Crystal record: Zr2Pt3 (Cmcm)

This crystal was derived from Ti2Pt3 (Cmcm; itself a constructed crystal) by replacing Ti by Zr.

We optimised the atoms and lattice with plane-wave r2SCAN in VASP, keeping the symmetry. For comparison we relaxed it with PBEsol (VASP), the machine-learned potential PET-MAD-S 1.6 and SOGGA (VASP).

Computing times, on virtual CPUs of a shared AMD EPYC server
Method | k-points | One run
r2SCAN (VASP) | 8×8×8 | 4.3 min on 6 CPUs
PBEsol (VASP) | 8×8×8 | 3 min on 4 CPUs
SOGGA (VASP) | 8×8×8 | 4.4 min on 2 CPUs
PET-MAD-S 1.6 | n/a | under 1 s on 1 CPU
One run is the wall time to compute the 10-atom cell from scratch, at fixed geometry with those k-points, plus any analysis of its bands, orbitals and charges, which differs between methods.

SOGGA is a GGA for solids, which keeps the gradient expansion to second order. The density of states is a broadened average over interpolated bands, and can be 20% or more from the value at the Fermi level itself.

Method | Formation energy (eV/atom) | Volume per atom (Å³) | Bulk modulus (GPa) | Density of states at E_F (states/eV per atom)
r2SCAN | −1.159 | 17.99 | n/a | 0.48
PBEsol | −1.057 | 17.54 | n/a | 0.52
PET-MAD-S 1.6 | −1.126 | 18.09 | 133 | n/a
SOGGA | −1.028 | 17.34 | n/a | 0.51

It has no band gap in r2SCAN, and the states at the Fermi level are mainly Zr d, Pt d and Pt p.

At 0 K, PET-MAD-S 1.6 finds no imaginary vibration in a supercell of 80 atoms.

The crystal is orthorhombic, Cmcm (No. 63), with a = 14.740 Å, b = 4.971 Å, c = 4.911 Å. Its sites are Zr 8g (0.3893, 0.262, 1/4); Pt 4c (0, 0.293, 1/4), 8g (0.1953, 0.268, 1/4).